Relaxed structures: Pa-3 RuS2(100) on P-43m Cu3TaSe4(100)

2 cells of RuS2(100) on 2 of Cu3TaSe4(100), with [01-1] along [011]; the film is strained by +0.0% and +0.0% in the plane and +0.1% along its normal. The learned potential PET-MAD placed the film on the substrate, for up to three pairs of terminations. DFT then relaxed up to 6 Å on each side of the interface, with the rest of the substrate held and the rest of the film rigid, and the same atoms of each slab alone.

The interface (24 Cu, 32 Ru, 64 S, 32 Se and 8 Ta atoms), relaxed in r2SCAN+rVV10:
160
Lattice="5.6194 5.6194 0 -5.6194 5.6194 0 0 0 57.6" pbc="T T F"
Cu 2.8 2.812 6.928
Se -1.388 4.231 8.02
Se 1.387 7.006 8.016
Se 1.371 1.375 8.057
Se 4.24 4.24 8.055
Cu -2.756 5.614 9.45
Ta 2.807 8.429 9.353
Ta 2.806 2.809 9.503
Cu -0.005 2.867 9.454
Cu 2.743 5.622 9.451
Cu 0 8.363 9.451
Se 4.202 7.028 10.813
Se 1.407 9.823 10.816
Se 1.39 4.224 10.892
Se -1.399 7.009 10.889
Cu -2.81 2.81 12.251
Cu 2.81 2.81 12.251
Se 1.397 1.397 13.648
Se -1.397 4.222 13.648
Se 4.222 4.222 13.648
Se 1.397 7.017 13.648
Ta -2.81 2.81 15.06
Cu 0 2.81 15.06
Ta 2.81 2.81 15.06
Cu -2.81 5.619 15.06
Cu 2.81 5.619 15.06
Cu 0 8.429 15.06
Se -1.397 1.397 16.473
Se -4.222 4.222 16.473
Se 1.397 4.222 16.473
Se -1.397 7.017 16.473
Cu -2.81 2.81 17.87
Cu 2.81 2.81 17.87
Se 1.397 1.397 19.267
Se -1.397 4.222 19.267
Se 4.222 4.222 19.267
Se 1.397 7.017 19.267
Ta -2.81 2.81 20.68
Cu 0 2.81 20.68
Ta 2.81 2.81 20.68
Cu -2.81 5.619 20.68
Cu 2.81 5.619 20.68
Cu 0 8.429 20.68
Se -1.397 1.397 22.092
Se -4.222 4.222 22.092
Se 1.397 4.222 22.092
Se -1.397 7.017 22.092
Cu 2.821 2.828 23.512
Cu 2.792 8.409 23.458
Se -1.398 4.234 24.816
Se 1.393 6.952 24.842
Se 4.196 4.258 24.924
Se -4.178 7.018 24.903
Cu 0.02 2.864 26.237
Cu 0.003 8.388 26.216
Ta 2.802 8.417 26.196
Cu -2.716 5.638 26.319
Cu 2.763 5.622 26.393
Ta -2.794 8.43 26.359
Se 1.353 9.855 27.576
Se -1.342 1.476 27.66
Se -1.321 7.072 27.725
Se 1.376 4.153 27.751
Cu -2.387 3.375 28.747
S 4.484 4.839 29.823
S -3.96 6.447 29.82
S 1.665 6.454 29.833
S -1.122 4.867 29.899
Ru -1.808 7.012 30.448
Ru 1.01 4.282 30.454
Ru 3.811 7.008 30.471
Ru 1.012 9.893 30.48
S 0.417 2.061 31.015
S 3.227 3.607 31.006
S 0.406 7.681 31.027
S -2.421 3.59 31.119
S 0.452 4.864 32.584
S -2.366 6.426 32.576
S 3.25 6.413 32.586
S 0.444 10.49 32.58
Ru 1.079 1.43 33.22
Ru -1.733 4.231 33.249
Ru 3.89 4.235 33.219
Ru 1.075 7.048 33.227
S -1.093 2.062 33.864
S 1.716 3.601 33.855
S -1.097 7.683 33.855
S 1.71 9.22 33.868
S -1.092 4.868 35.404
S 4.527 4.868 35.404
S -3.906 6.416 35.401
S 1.713 6.416 35.401
Ru 1.084 4.241 36.031
Ru -1.727 7.048 36.033
Ru 3.892 7.048 36.033
Ru 1.084 9.861 36.031
S 0.454 2.063 36.66
S -2.357 3.609 36.663
S 3.262 3.609 36.663
S 0.454 7.682 36.66
S 0.455 4.872 38.215
S -2.36 6.418 38.214
S 3.26 6.418 38.214
S 0.456 10.491 38.215
Ru 1.082 1.427 38.844
Ru -1.722 4.238 38.844
Ru 3.898 4.238 38.844
Ru 1.082 7.046 38.844
S -1.096 2.058 39.474
S 1.717 3.605 39.472
S -1.096 7.677 39.474
S 1.717 9.224 39.472
S -1.092 4.868 41.027
S 4.527 4.868 41.027
S -3.906 6.416 41.024
S 1.713 6.416 41.024
Ru 1.084 4.241 41.654
Ru -1.727 7.048 41.656
Ru 3.892 7.048 41.656
Ru 1.084 9.861 41.654
S 0.454 2.063 42.283
S -2.357 3.609 42.285
S 3.262 3.609 42.285
S 0.454 7.682 42.283
S 0.455 4.872 43.838
S -2.36 6.418 43.837
S 3.26 6.418 43.837
S 0.456 10.491 43.838
Ru 1.082 1.427 44.467
Ru -1.722 4.238 44.467
Ru 3.898 4.238 44.467
Ru 1.082 7.046 44.467
S -1.096 2.058 45.097
S 1.717 3.605 45.095
S -1.096 7.677 45.097
S 1.717 9.224 45.095
S -1.091 4.876 46.639
S 4.529 4.876 46.639
S -3.901 6.405 46.638
S 1.718 6.405 46.638
Ru 1.085 4.223 47.277
Ru -1.726 7.057 47.279
Ru 3.894 7.057 47.279
Ru 1.085 9.843 47.277
S 0.434 2.049 47.919
S -2.376 3.612 47.92
S 3.243 3.612 47.92
S 0.434 7.669 47.919
S 0.373 4.863 49.484
S -2.438 6.413 49.486
S 3.181 6.413 49.486
S 0.373 10.483 49.484
Ru 0.97 1.456 49.989
Ru -1.837 4.197 49.99
Ru 3.783 4.197 49.99
Ru 0.97 7.075 49.989
S -1.162 2.057 50.687
S 1.647 3.6 50.686
S -1.162 7.676 50.687
S 1.647 9.22 50.686

The strained slab of Pa-3 RuS2(100) alone (32 Ru and 64 S atoms), relaxed in r2SCAN+rVV10:
96
Lattice="5.6194 5.6194 0 -5.6194 5.6194 0 0 0 34.56" pbc="T T F"
S -1.142 4.873 6.851
S 4.478 4.873 6.851
S -3.952 6.415 6.851
S 1.667 6.415 6.851
Ru 0.969 4.276 7.547
Ru -1.842 7.012 7.549
Ru 3.778 7.012 7.549
Ru 0.969 9.895 7.547
S 0.376 2.057 8.056
S -2.433 3.611 8.056
S 3.187 3.611 8.056
S 0.376 7.676 8.056
S 0.428 4.873 9.612
S -2.382 6.415 9.614
S 3.237 6.415 9.614
S 0.428 10.492 9.612
Ru 1.066 1.433 10.255
Ru -1.743 4.236 10.255
Ru 3.876 4.236 10.255
Ru 1.066 7.052 10.255
S -1.109 2.066 10.896
S 1.701 3.603 10.894
S -1.109 7.685 10.896
S 1.701 9.222 10.894
S -1.1 4.869 12.435
S 4.519 4.869 12.435
S -3.914 6.417 12.432
S 1.705 6.417 12.432
Ru 1.076 4.243 13.061
Ru -1.735 7.05 13.064
Ru 3.884 7.05 13.064
Ru 1.076 9.862 13.061
S 0.446 2.064 13.691
S -2.365 3.611 13.693
S 3.254 3.611 13.693
S 0.446 7.684 13.691
S 0.448 4.873 15.245
S -2.367 6.419 15.244
S 3.252 6.419 15.244
S 0.448 10.493 15.245
Ru 1.074 1.429 15.874
Ru -1.73 4.239 15.874
Ru 3.89 4.239 15.874
Ru 1.074 7.048 15.874
S -1.104 2.059 16.504
S 1.709 3.606 16.502
S -1.104 7.679 16.504
S 1.709 9.226 16.502
S -1.1 4.869 18.058
S 4.519 4.869 18.058
S -3.914 6.417 18.055
S 1.705 6.417 18.055
Ru 1.076 4.243 18.684
Ru -1.735 7.05 18.687
Ru 3.884 7.05 18.687
Ru 1.076 9.862 18.684
S 0.446 2.064 19.314
S -2.365 3.611 19.316
S 3.254 3.611 19.316
S 0.446 7.684 19.314
S 0.448 4.873 20.868
S -2.367 6.419 20.867
S 3.252 6.419 20.867
S 0.448 10.493 20.868
Ru 1.074 1.429 21.497
Ru -1.73 4.239 21.497
Ru 3.89 4.239 21.497
Ru 1.074 7.048 21.497
S -1.104 2.059 22.127
S 1.709 3.606 22.125
S -1.104 7.679 22.127
S 1.709 9.226 22.125
S -1.098 4.878 23.669
S 4.521 4.878 23.669
S -3.909 6.406 23.668
S 1.711 6.406 23.668
Ru 1.077 4.225 24.308
Ru -1.734 7.058 24.309
Ru 3.886 7.058 24.309
Ru 1.077 9.844 24.308
S 0.427 2.051 24.95
S 0.427 7.67 24.95
S -2.384 3.613 24.951
S 3.235 3.613 24.951
S 0.365 4.865 26.514
S -2.446 6.415 26.516
S 3.173 6.415 26.516
S 0.365 10.484 26.514
Ru 0.962 1.458 27.019
Ru -1.845 4.198 27.02
Ru 3.775 4.198 27.02
Ru 0.962 7.077 27.019
S -1.17 2.058 27.718
S 1.639 3.602 27.716
S -1.17 7.678 27.718
S 1.639 9.221 27.716
